Relaxed structures from a DFT study of Zr on Cl's site in free-standing monolayer ZrNCl (β)

They can include metastable forms and reference structures, such as a clean host or a free molecule. Learned potentials proposed many of the starting structures, and made any amorphous part.

A slab (Cl53N54Zr55, charge -1, net moment 4 μB), relaxed in r2SCAN+rVV10:
162
Lattice="16.2167 9.3627 0 -16.2167 9.3627 0 0 0 22" pbc="T T F"
Cl -0.018 2.071 7.676
Cl 3.602 2.086 7.667
Cl -9.014 5.205 7.666
Cl -5.399 5.19 7.677
Cl -1.803 5.165 7.692
Cl 1.805 5.199 7.668
Cl 5.425 5.213 7.672
Cl 9.033 5.223 7.685
Cl -14.448 8.341 7.692
Cl -10.82 8.33 7.665
Cl -7.207 8.325 7.664
Cl -3.599 8.306 7.671
Cl 0.001 8.312 7.665
Cl 3.618 8.324 7.666
Cl 7.237 8.334 7.685
Cl 10.844 8.342 7.712
Cl 14.403 8.341 7.7
Cl -5.4 11.449 7.669
Cl -1.802 11.438 7.666
Cl 1.804 11.444 7.664
Cl 5.412 11.447 7.669
Cl 9.026 11.441 7.685
Cl 12.623 11.425 7.7
Cl -9.001 11.456 7.666
Cl -3.598 14.581 7.685
Cl -0.008 14.577 7.677
Cl 3.591 14.578 7.671
Zr 1.813 1.055 9.488
Zr -7.222 4.175 9.484
Zr -3.608 4.157 9.513
Zr 0.017 4.165 9.488
Zr 3.621 4.172 9.485
Zr 7.22 4.171 9.493
Zr -12.619 7.29 9.494
Zr -9.017 7.293 9.482
Zr -5.407 7.282 9.486
Zr -1.799 7.274 9.494
Zr 1.814 7.284 9.483
Zr 5.42 7.289 9.493
Zr 9.026 7.293 9.516
Zr -10.804 10.414 9.483
Zr -7.203 10.407 9.483
Zr -3.601 10.394 9.485
Zr 0.005 10.392 9.482
Zr 3.608 10.406 9.483
Zr 7.21 10.411 9.497
Zr 10.808 10.418 9.522
Zr 14.41 10.401 9.508
Zr -5.399 13.523 9.497
Zr -1.798 13.505 9.484
Zr 1.8 13.524 9.486
Zr 5.398 13.532 9.485
Zr -3.593 16.636 9.522
Zr -0.007 16.645 9.513
N -5.415 3.132 9.945
N 1.812 3.127 9.926
N 5.418 3.129 9.928
N -3.605 6.231 9.939
N 0.01 6.242 9.93
N 3.617 6.25 9.928
N -10.82 6.251 9.93
N -7.216 6.252 9.925
N 7.226 6.254 9.943
N -12.609 9.373 9.93
N -9.008 9.372 9.925
N -5.404 9.362 9.926
N -1.799 9.352 9.93
N 1.81 9.361 9.925
N 5.412 9.368 9.933
N -7.2 12.488 9.933
N -3.602 12.476 9.932
N 0.004 12.473 9.925
N 3.603 12.487 9.926
N 7.201 12.491 9.932
N -1.798 15.592 9.945
N 1.791 15.61 9.939
N -0.037 0.035 9.961
N -1.791 3.073 9.961
N 9.022 9.379 9.96
N 12.637 9.377 9.992
N -5.386 15.609 9.96
N -9.018 7.294 11.649
N 0.005 10.391 11.649
N -7.23 4.182 11.653
N -3.612 4.157 11.689
N 0.034 4.185 11.657
N 3.616 4.169 11.65
N 7.216 4.168 11.659
N -12.622 7.291 11.663
N -5.408 7.285 11.651
N -1.799 7.271 11.663
N 1.816 7.286 11.653
N 5.415 7.288 11.659
N 9.024 7.292 11.682
N -14.378 10.421 11.657
N -10.802 10.415 11.653
N -7.205 10.406 11.65
N -3.601 10.392 11.653
N 3.607 10.406 11.65
N 7.205 10.412 11.664
N 10.806 10.441 11.711
N -5.4 13.519 11.664
N -1.796 13.495 11.653
N 1.803 13.522 11.651
N 5.396 13.534 11.653
N -3.573 16.623 11.711
N -0.008 16.641 11.689
N 14.361 10.373 12.038
Zr 1.815 3.13 12.092
Zr 5.413 3.133 12.096
Zr -5.445 3.168 12.097
Zr -1.75 3.197 12.088
Zr -3.613 6.248 12.103
Zr 3.617 6.244 12.096
Zr 7.214 6.246 12.106
Zr -10.816 6.251 12.095
Zr -7.22 6.262 12.092
Zr 0.021 6.263 12.096
Zr 12.534 9.318 12.106
Zr -16.125 9.371 12.087
Zr -12.585 9.372 12.096
Zr -9.005 9.371 12.093
Zr -5.406 9.363 12.093
Zr -1.798 9.355 12.095
Zr 1.81 9.363 12.093
Zr 5.404 9.367 12.1
Zr 8.994 9.376 12.121
Zr -7.205 12.481 12.1
Zr -3.603 12.464 12.098
Zr 0.01 12.464 12.092
Zr 3.603 12.484 12.093
Zr 7.19 12.496 12.098
Zr -1.781 15.548 12.097
Zr -5.403 15.586 12.121
Zr 1.802 15.595 12.102
Cl 3.59 2.088 13.931
Cl -9.021 5.216 13.917
Cl -5.434 5.236 13.926
Cl 1.801 5.187 13.931
Cl 5.41 5.205 13.924
Cl -10.81 8.332 13.921
Cl -7.211 8.33 13.915
Cl -3.602 8.314 13.92
Cl 0.008 8.32 13.921
Cl 3.607 8.323 13.919
Cl 7.209 8.332 13.932
Cl -9.007 11.447 13.919
Cl -5.402 11.433 13.92
Cl -1.796 11.427 13.917
Cl 1.805 11.438 13.915
Cl 5.398 11.453 13.92
Cl 8.985 11.471 13.933
Cl -3.592 14.53 13.933
Cl 0.015 14.523 13.926
Cl -7.199 14.562 13.932
Cl 3.597 14.572 13.92
Cl -1.77 5.179 13.952
Cl 10.827 8.332 13.971
Cl -14.419 8.363 13.952
Zr -1.594 1.161 14.315
Cl -3.806 2.299 14.335
Cl -1.715 17.401 14.336

A slab (Cl53N54Zr55, charge -1), relaxed in HSE06:
162
Lattice="16.2183 9.3637 0 -16.2183 9.3637 0 0 0 22" pbc="T T F"
Cl -3.603 2.084 7.507
Cl 0.011 2.078 7.536
Cl -5.432 5.209 7.492
Cl -1.813 5.212 7.487
Cl 1.812 5.217 7.529
Cl 5.407 5.191 7.523
Cl 9.017 5.207 7.51
Cl -7.235 8.338 7.509
Cl -3.619 8.344 7.488
Cl 0.008 8.338 7.502
Cl 3.603 8.315 7.521
Cl 7.21 8.326 7.506
Cl 10.821 8.328 7.503
Cl 1.806 11.418 7.536
Cl 5.394 11.445 7.517
Cl -9.036 11.455 7.541
Cl -5.414 11.463 7.505
Cl -1.797 11.46 7.507
Cl 8.999 11.451 7.501
Cl -3.588 14.581 7.517
Cl 0.017 14.565 7.53
Cl 3.595 14.563 7.539
Cl 7.178 14.578 7.522
Cl -1.769 17.696 7.535
Cl -14.394 8.341 7.585
Cl -10.846 8.338 7.559
Cl -12.62 11.428 7.576
Zr -1.795 1.05 9.329
Zr -7.217 4.169 9.318
Zr -3.622 4.175 9.309
Zr -0.023 4.173 9.31
Zr 7.211 4.174 9.336
Zr -9.03 7.291 9.343
Zr -5.433 7.292 9.309
Zr -1.837 7.31 9.284
Zr 1.802 7.27 9.34
Zr 5.433 7.292 9.312
Zr 9.032 7.291 9.32
Zr 12.631 7.293 9.333
Zr -7.211 10.413 9.329
Zr -3.614 10.429 9.311
Zr -0.001 10.389 9.334
Zr 3.606 10.384 9.344
Zr 7.211 10.419 9.32
Zr 10.811 10.409 9.316
Zr -5.405 13.537 9.325
Zr -1.79 13.526 9.331
Zr 1.803 13.511 9.342
Zr 5.391 13.52 9.341
Zr 3.603 4.157 9.36
Zr -10.821 10.409 9.376
Zr 0.014 16.647 9.365
Zr 3.596 16.645 9.379
Zr 1.808 1.065 9.459
N 1.784 3.148 9.745
N -3.63 6.262 9.732
N -0.027 6.273 9.734
N -1.822 9.383 9.745
N 10.807 12.485 9.748
N -1.818 3.131 9.751
N 5.402 3.132 9.806
N -7.232 6.246 9.757
N 3.62 6.245 9.766
N 7.232 6.257 9.758
N 1.803 9.327 9.794
N -16.184 9.381 9.791
N -12.628 9.363 9.848
N -9.01 9.379 9.783
N -5.404 9.37 9.752
N 5.421 9.367 9.761
N 9.005 9.369 9.756
N 12.614 9.377 9.759
N -7.215 12.492 9.768
N -3.603 12.508 9.76
N 0.008 12.462 9.774
N 3.594 12.46 9.782
N 7.202 12.499 9.764
N -5.384 15.612 9.764
N -1.797 15.603 9.778
N 1.805 15.596 9.795
N 5.398 15.598 9.794
N -1.874 7.323 11.438
N -1.849 1.068 11.478
N -7.22 4.171 11.47
N -3.62 4.166 11.457
N -0.04 4.25 11.487
N 7.219 4.167 11.489
N 1.797 7.181 11.547
N -9.015 7.272 11.489
N -5.418 7.299 11.461
N 5.467 7.312 11.465
N 9.022 7.3 11.473
N -10.774 10.432 11.522
N -7.208 10.418 11.479
N -3.612 10.411 11.465
N 0.011 10.385 11.486
N 3.588 10.38 11.496
N 7.216 10.404 11.473
N 10.817 10.422 11.472
N -5.393 13.543 11.477
N -1.805 13.523 11.483
N 1.799 13.484 11.495
N 5.408 13.517 11.493
N -3.589 16.645 11.486
N 0.02 16.626 11.521
N 3.576 16.628 11.547
N 3.58 4.209 11.582
Zr -0.099 6.299 11.846
N -14.38 10.391 11.815
Zr -5.412 3.137 11.9
Zr -1.806 3.131 11.893
Zr 1.727 3.212 11.899
Zr 5.429 3.153 11.936
Zr -7.212 6.247 11.908
Zr -3.64 6.245 11.89
Zr 3.684 6.28 11.872
Zr 7.243 6.254 11.913
Zr 10.824 6.256 11.914
Zr 1.797 9.327 11.936
Zr -8.991 9.362 11.927
Zr -5.41 9.374 11.904
Zr -1.823 9.382 11.901
Zr 5.422 9.377 11.913
Zr 9.02 9.377 11.908
Zr 12.598 9.371 11.908
Zr 16.134 9.375 11.922
Zr -7.191 12.496 11.916
Zr -3.605 12.49 11.911
Zr -0.007 12.465 11.922
Zr 3.606 12.463 11.93
Zr 7.211 12.483 11.915
Zr -1.791 15.598 11.926
Zr 1.79 15.558 11.93
Zr 5.404 15.59 11.939
Zr -12.55 9.333 11.962
Cl -3.582 2.105 13.737
Cl -5.412 5.211 13.724
Cl -1.822 5.227 13.718
Cl 9.025 5.219 13.735
Cl -7.198 8.329 13.734
Cl -3.617 8.332 13.716
Cl -0.018 8.278 13.736
Cl 3.603 8.272 13.746
Cl 7.223 8.332 13.73
Cl 10.815 8.338 13.735
Cl -1.808 11.432 13.734
Cl 1.796 11.404 13.742
Cl 5.409 11.426 13.742
Cl -8.965 11.468 13.745
Cl -5.397 11.454 13.731
Cl 9.017 11.452 13.729
Cl -3.597 14.572 13.736
Cl 7.214 14.553 13.736
Cl 5.408 5.226 13.76
Cl -10.769 8.272 13.766
Cl 14.417 8.369 13.765
Cl -0.002 14.539 13.759
Cl 3.595 14.533 13.76
Cl -12.297 11.236 14.028
Zr 1.432 1.474 14.096
Cl 1.776 17.636 14.071
Cl 1.336 3.926 14.513

A slab (Cl53N54Zr55, charge -1), relaxed in HSE06:
162
Lattice="16.2183 9.3637 0 -16.2183 9.3637 0 0 0 22" pbc="T T F"
Cl 1.81 5.212 7.508
Cl 5.437 5.219 7.497
Cl -10.805 8.307 7.528
Cl -7.195 8.309 7.539
Cl -0.011 8.338 7.528
Cl 3.619 8.354 7.509
Cl 7.239 8.353 7.535
Cl -12.601 11.445 7.509
Cl -8.975 11.442 7.507
Cl -5.372 11.441 7.543
Cl 1.796 11.463 7.538
Cl 5.42 11.475 7.542
Cl -7.167 14.578 7.537
Cl -0.008 2.078 7.554
Cl -9.035 5.215 7.57
Cl -5.413 5.182 7.572
Cl -1.822 5.209 7.565
Cl -3.599 8.304 7.559
Cl 10.85 8.345 7.595
Cl 14.397 8.33 7.625
Cl -1.803 11.418 7.572
Cl 12.614 11.424 7.626
Cl 9.033 11.469 7.588
Cl -3.571 14.573 7.587
Cl -0.019 14.57 7.572
Cl 3.589 14.581 7.56
Cl 1.796 17.668 7.564
Zr 1.812 1.053 9.332
Zr 0.019 4.165 9.333
Zr 3.632 4.178 9.316
Zr 7.23 4.177 9.324
Zr 1.833 7.31 9.305
Zr 5.432 7.293 9.324
Zr -10.771 10.417 9.305
Zr -7.185 10.412 9.34
Zr 3.621 10.422 9.34
Zr -3.601 4.148 9.413
Zr -7.204 4.171 9.393
Zr -12.637 7.296 9.373
Zr -9.037 7.289 9.365
Zr -5.431 7.281 9.355
Zr -1.803 7.26 9.373
Zr 9.032 7.297 9.365
Zr 12.62 7.287 9.425
Zr -3.595 10.387 9.378
Zr -0.005 10.378 9.365
Zr 7.211 10.423 9.367
Zr 10.823 10.406 9.426
Zr -5.385 13.519 9.368
Zr -1.793 13.527 9.394
Zr 1.786 13.502 9.354
Zr 5.398 13.542 9.377
Zr -0.009 16.657 9.411
Zr -1.803 1.048 9.5
N 3.625 6.262 9.744
N -10.791 12.493 9.744
N 0.003 0.018 9.778
N -1.781 3.132 9.782
N 1.825 3.128 9.761
N -3.621 6.24 9.81
N -7.243 6.254 9.808
N 0.029 6.267 9.756
N 7.232 6.252 9.767
N -1.806 9.317 9.827
N -12.574 9.381 9.757
N -8.977 9.364 9.773
N -5.402 9.357 9.794
N 1.823 9.386 9.772
N 5.411 9.367 9.778
N 9.003 9.382 9.819
N -0.014 12.45 9.808
N -7.198 12.494 9.779
N -3.578 12.47 9.819
N 3.604 12.499 9.794
N 7.211 12.507 9.819
N -5.402 15.592 9.819
N 1.793 15.586 9.812
N 5.353 15.626 9.829
N -5.395 3.124 9.864
N 12.626 9.363 9.899
N -1.787 15.622 9.864
N 0.057 4.247 11.5
N 3.627 4.17 11.459
N -9.034 7.295 11.519
N -5.46 7.311 11.506
N 1.873 7.309 11.459
N 5.42 7.299 11.476
N 9 7.273 11.507
N -14.312 10.413 11.498
N -7.204 10.403 11.495
N -3.578 10.377 11.53
N -0.008 10.379 11.519
N 3.608 10.402 11.495
N 7.204 10.418 11.517
N -10.763 10.45 11.459
N -8.985 13.535 11.476
N -5.403 13.515 11.517
N -1.799 13.505 11.545
N 1.805 13.474 11.506
N 8.997 13.53 11.544
N 5.387 13.562 11.529
N -3.571 4.191 11.631
N -1.802 7.176 11.579
N 10.775 10.428 11.572
N -3.597 16.608 11.574
N 0.029 16.666 11.629
N 3.513 16.69 11.58
N 14.385 10.385 11.843
Zr 0.096 0.057 11.928
Zr 1.807 3.126 11.899
Zr -1.705 3.172 11.934
Zr 5.427 3.155 11.904
Zr 3.643 6.241 11.904
Zr 7.21 6.245 11.923
Zr -3.681 6.263 11.916
Zr 0.096 6.287 11.872
Zr -12.529 9.423 11.873
Zr -8.998 9.381 11.929
Zr -5.411 9.376 11.946
Zr 1.821 9.368 11.928
Zr 5.409 9.368 11.932
Zr -7.204 12.483 11.932
Zr 3.612 12.471 11.947
Zr 1.779 15.532 11.917
Zr -5.42 3.144 11.999
Zr -10.846 6.273 11.972
Zr -7.241 6.252 11.959
Zr -1.793 9.317 11.971
Zr 12.538 9.321 12.033
Zr 8.987 9.36 11.965
Zr -3.605 12.464 11.964
Zr -0.004 12.452 11.959
Zr 7.188 12.496 11.964
Zr -5.418 15.588 11.965
Zr -1.792 15.58 12
Cl 3.625 2.102 13.728
Cl 1.835 5.21 13.728
Cl 5.416 5.208 13.737
Cl 3.616 8.32 13.74
Cl -9.008 11.456 13.741
Cl -9.043 5.232 13.78
Cl -5.409 5.228 13.808
Cl -7.225 8.34 13.763
Cl -3.598 8.271 13.78
Cl 0.024 8.268 13.767
Cl 7.182 8.32 13.758
Cl 10.7 8.26 13.791
Cl -10.85 8.372 13.768
Cl -5.408 11.424 13.771
Cl -1.79 11.402 13.778
Cl 1.809 11.422 13.765
Cl 5.388 11.453 13.771
Cl 8.958 11.466 13.79
Cl -7.223 14.545 13.756
Cl -3.611 14.509 13.791
Cl 0.022 14.553 13.808
Cl 3.562 14.595 13.778
Zr -1.266 1.347 14.097
Cl 14.054 8.223 14.081
Cl 12.353 11.19 14.071
Cl -1.332 3.845 14.503
Cl -15.356 9.388 14.493

A slab (Cl53N54Zr55, charge -2, net moment 1 μB), relaxed in r2SCAN+rVV10:
162
Lattice="16.2167 9.3627 0 -16.2167 9.3627 0 0 0 22" pbc="T T F"
Cl -0.014 2.073 7.702
Cl 3.61 2.086 7.682
Cl -9.015 5.203 7.686
Cl -5.405 5.193 7.691
Cl -1.805 5.181 7.704
Cl 1.809 5.206 7.681
Cl 5.424 5.213 7.687
Cl 9.028 5.218 7.704
Cl -10.813 8.326 7.681
Cl -7.206 8.325 7.683
Cl -3.602 8.311 7.688
Cl 0.001 8.321 7.68
Cl 3.616 8.326 7.685
Cl 7.23 8.332 7.704
Cl 10.834 8.337 7.731
Cl 14.399 8.342 7.731
Cl -5.402 11.447 7.686
Cl -1.804 11.439 7.686
Cl 1.804 11.445 7.683
Cl 5.409 11.446 7.686
Cl 9.019 11.441 7.705
Cl 12.621 11.421 7.731
Cl -9.001 11.453 7.685
Cl -3.602 14.576 7.704
Cl -0.008 14.571 7.691
Cl 3.594 14.573 7.689
Cl 1.782 17.694 7.704
Zr 1.812 1.057 9.511
Zr -7.22 4.173 9.515
Zr -3.614 4.16 9.54
Zr 0.019 4.163 9.51
Zr 3.622 4.173 9.516
Zr 7.215 4.171 9.523
Zr -12.616 7.29 9.521
Zr -9.019 7.292 9.513
Zr -5.408 7.279 9.516
Zr -1.798 7.277 9.521
Zr 1.811 7.289 9.51
Zr 5.417 7.285 9.523
Zr 9.025 7.292 9.546
Zr -10.802 10.409 9.51
Zr -7.201 10.408 9.513
Zr -3.605 10.396 9.516
Zr 0.003 10.391 9.512
Zr 3.61 10.408 9.513
Zr 7.206 10.41 9.528
Zr -5.401 13.521 9.528
Zr -1.799 13.508 9.515
Zr 1.797 13.525 9.516
Zr 5.398 13.528 9.516
Zr -0.006 16.638 9.54
Zr -1.803 1.041 9.583
Zr 10.808 10.411 9.556
Zr -3.599 16.64 9.555
N 1.82 3.133 9.945
N 0.01 6.245 9.948
N -7.22 6.254 9.949
N -12.606 9.372 9.948
N -9.001 9.372 9.95
N 1.813 9.367 9.949
N 0.003 12.468 9.949
N -0.019 0.015 9.964
N -5.417 3.126 9.969
N -1.799 3.098 9.963
N -3.601 6.24 9.962
N 3.609 6.252 9.953
N 7.226 6.253 9.967
N -5.406 9.356 9.951
N -1.805 9.357 9.954
N 5.409 9.361 9.958
N 9.01 9.377 9.984
N 12.627 9.372 10.015
N -10.801 12.485 9.953
N -7.208 12.489 9.958
N -3.6 12.477 9.957
N 3.597 12.489 9.951
N 7.203 12.492 9.957
N -5.394 15.6 9.984
N -1.804 15.594 9.969
N 1.801 15.609 9.963
N 5.398 15.607 9.955
N -7.236 4.178 11.682
N -3.617 4.163 11.716
N 0.04 4.197 11.676
N 3.612 4.167 11.683
N -9.014 7.29 11.681
N -5.411 7.291 11.681
N -1.805 7.268 11.691
N 1.82 7.285 11.68
N 5.413 7.292 11.689
N 9.015 7.286 11.712
N -14.366 10.421 11.677
N -10.8 10.419 11.681
N -7.209 10.401 11.681
N -3.596 10.389 11.683
N 0.003 10.397 11.68
N 3.6 10.404 11.681
N 7.205 10.408 11.695
N 10.803 10.439 11.738
N -8.998 13.527 11.689
N -5.403 13.52 11.694
N -1.803 13.492 11.682
N 1.806 13.516 11.681
N 5.396 13.539 11.684
N -3.578 16.621 11.737
N -0.006 16.634 11.715
N 3.589 16.651 11.691
N 14.373 10.38 12.021
Zr 1.805 3.124 12.12
Zr 5.411 3.133 12.121
Zr -5.444 3.164 12.12
Zr -1.744 3.206 12.094
Zr -3.617 6.248 12.125
Zr 3.616 6.242 12.121
Zr 7.21 6.244 12.13
Zr -10.818 6.253 12.12
Zr -7.219 6.257 12.117
Zr 0.022 6.267 12.115
Zr 12.547 9.325 12.136
Zr -16.117 9.371 12.095
Zr -12.582 9.371 12.116
Zr -9.008 9.369 12.118
Zr -5.407 9.365 12.119
Zr -1.797 9.353 12.119
Zr 1.807 9.363 12.118
Zr 5.402 9.369 12.124
Zr 8.996 9.373 12.144
Zr -7.205 12.479 12.124
Zr -3.606 12.464 12.123
Zr 0.007 12.468 12.117
Zr 3.604 12.483 12.119
Zr 7.188 12.493 12.123
Zr -5.404 15.59 12.143
Zr -1.784 15.551 12.12
Zr 1.799 15.591 12.125
Cl 3.593 2.085 13.961
Cl -9.023 5.215 13.953
Cl -5.433 5.23 13.964
Cl -1.77 5.167 13.982
Cl 1.799 5.191 13.961
Cl 5.409 5.205 13.961
Cl -10.812 8.331 13.957
Cl -7.212 8.328 13.951
Cl -3.602 8.313 13.957
Cl 0.006 8.319 13.957
Cl 3.605 8.324 13.954
Cl 7.205 8.33 13.967
Cl 10.819 8.327 14.001
Cl -14.429 8.367 13.981
Cl -9.008 11.445 13.955
Cl -5.403 11.432 13.958
Cl -1.798 11.427 13.952
Cl 1.803 11.438 13.951
Cl 5.395 11.452 13.958
Cl 8.983 11.469 13.969
Cl -3.596 14.531 13.968
Cl 0.01 14.528 13.964
Cl -7.202 14.56 13.967
Cl 3.596 14.572 13.957
Zr -1.508 1.214 14.318
Cl -3.798 2.232 14.32
Cl -1.769 17.445 14.316

A slab (Cl53N54Zr55, charge -2, net moment 3 μB), relaxed in r2SCAN+rVV10:
162
Lattice="16.2167 9.3627 0 -16.2167 9.3627 0 0 0 22" pbc="T T F"
Cl -0.016 2.073 7.68
Cl 3.606 2.086 7.669
Cl -9.016 5.203 7.67
Cl -5.402 5.19 7.681
Cl -1.805 5.173 7.692
Cl 1.806 5.203 7.669
Cl 5.422 5.212 7.678
Cl 9.028 5.219 7.689
Cl -10.816 8.327 7.669
Cl -7.207 8.324 7.668
Cl -3.602 8.309 7.674
Cl 0 8.318 7.67
Cl 3.615 8.325 7.671
Cl 7.231 8.331 7.689
Cl 10.837 8.338 7.718
Cl 14.399 8.342 7.708
Cl -5.403 11.447 7.675
Cl -1.804 11.439 7.671
Cl 1.803 11.444 7.668
Cl 5.409 11.445 7.675
Cl 9.02 11.44 7.688
Cl 12.622 11.422 7.707
Cl -9.002 11.454 7.67
Cl -3.602 14.577 7.689
Cl -0.009 14.575 7.681
Cl 3.592 14.575 7.674
Cl 1.774 17.699 7.692
Zr 1.816 1.053 9.499
Zr -7.226 4.172 9.5
Zr -3.607 4.156 9.526
Zr 0.018 4.169 9.5
Zr 3.616 4.169 9.503
Zr 7.218 4.168 9.51
Zr -12.622 7.288 9.509
Zr -9.016 7.29 9.499
Zr -5.409 7.284 9.502
Zr -1.803 7.274 9.509
Zr 1.814 7.285 9.498
Zr 5.417 7.29 9.51
Zr 9.019 7.289 9.532
Zr -10.803 10.414 9.498
Zr -7.206 10.406 9.5
Zr -3.602 10.393 9.503
Zr 0.003 10.395 9.499
Zr 3.605 10.405 9.5
Zr 7.209 10.407 9.514
Zr 10.806 10.417 9.54
Zr 14.404 10.399 9.54
Zr -5.401 13.525 9.515
Zr -1.803 13.505 9.501
Zr 1.8 13.522 9.502
Zr 5.398 13.532 9.503
Zr -3.595 16.634 9.54
Zr -0.007 16.646 9.526
N 1.807 3.124 9.933
N 5.415 3.132 9.939
N -7.212 6.249 9.935
N -3.612 6.231 9.947
N 3.618 6.246 9.939
N -10.821 6.254 9.94
N 0.009 6.253 9.936
N -12.599 9.367 9.936
N -9.01 9.367 9.935
N -5.406 9.366 9.937
N -1.797 9.351 9.94
N 1.804 9.361 9.936
N 5.409 9.371 9.945
N -7.199 12.485 9.945
N -3.609 12.472 9.943
N 0.002 12.478 9.935
N 3.605 12.484 9.937
N 7.194 12.486 9.942
N 1.788 15.604 9.947
N -0.03 0.041 9.957
N -5.417 3.136 9.952
N -1.781 3.078 9.958
N 7.217 6.248 9.954
N 10.823 6.248 9.97
N 9.02 9.372 9.97
N 12.621 9.367 10.002
N -1.795 15.589 9.952
N 1.84 1.06 11.666
N -7.226 4.182 11.668
N -3.624 4.165 11.699
N 0.034 4.185 11.666
N 3.617 4.169 11.668
N 7.209 4.168 11.677
N -12.618 7.291 11.678
N -9.022 7.294 11.666
N -5.411 7.281 11.667
N -1.797 7.274 11.678
N 1.811 7.29 11.669
N 5.411 7.282 11.677
N 9.023 7.291 11.698
N -10.801 10.409 11.669
N -7.201 10.406 11.668
N -3.606 10.394 11.67
N 0.003 10.387 11.666
N 3.609 10.408 11.668
N 7.197 10.414 11.681
N 10.801 10.43 11.723
N -5.403 13.512 11.682
N -1.793 13.498 11.668
N 1.798 13.523 11.667
N 5.395 13.528 11.67
N -3.586 16.626 11.724
N -0.009 16.627 11.7
N 14.375 10.381 12.033
Zr 1.81 3.127 12.104
Zr 5.409 3.128 12.106
Zr -5.444 3.161 12.103
Zr -1.756 3.204 12.085
Zr -10.817 6.247 12.105
Zr -3.613 6.249 12.109
Zr 3.611 6.243 12.106
Zr 7.212 6.246 12.117
Zr -7.223 6.26 12.102
Zr 0.019 6.261 12.102
Zr 12.543 9.325 12.115
Zr -16.12 9.363 12.085
Zr -12.588 9.371 12.102
Zr -9.004 9.371 12.104
Zr -5.407 9.36 12.104
Zr -1.802 9.356 12.105
Zr 1.81 9.365 12.104
Zr 5.402 9.364 12.111
Zr 8.99 9.374 12.13
Zr -7.209 12.481 12.111
Zr -3.603 12.467 12.109
Zr 0.008 12.463 12.102
Zr 3.6 12.485 12.104
Zr 7.192 12.495 12.108
Zr -5.406 15.585 12.131
Zr -1.788 15.553 12.104
Zr 1.802 15.595 12.11
Cl -9.022 5.214 13.94
Cl -5.432 5.228 13.946
Cl 5.407 5.203 13.945
Cl -10.812 8.33 13.941
Cl -7.212 8.327 13.938
Cl -3.603 8.313 13.944
Cl 0.005 8.319 13.942
Cl 3.604 8.323 13.942
Cl -9.009 11.445 13.943
Cl -5.404 11.432 13.942
Cl -1.798 11.428 13.94
Cl 1.803 11.438 13.939
Cl 5.396 11.452 13.941
Cl 0.009 14.529 13.947
Cl 3.595 14.572 13.944
Cl 3.589 2.085 13.951
Cl -1.773 5.168 13.972
Cl 1.797 5.187 13.951
Cl 7.206 8.33 13.955
Cl 10.823 8.331 13.987
Cl -14.43 8.365 13.972
Cl 8.986 11.469 13.956
Cl -3.594 14.533 13.957
Cl -7.203 14.561 13.955
Zr -1.517 1.204 14.308
Cl -3.787 2.249 14.326
Cl -1.746 17.442 14.332
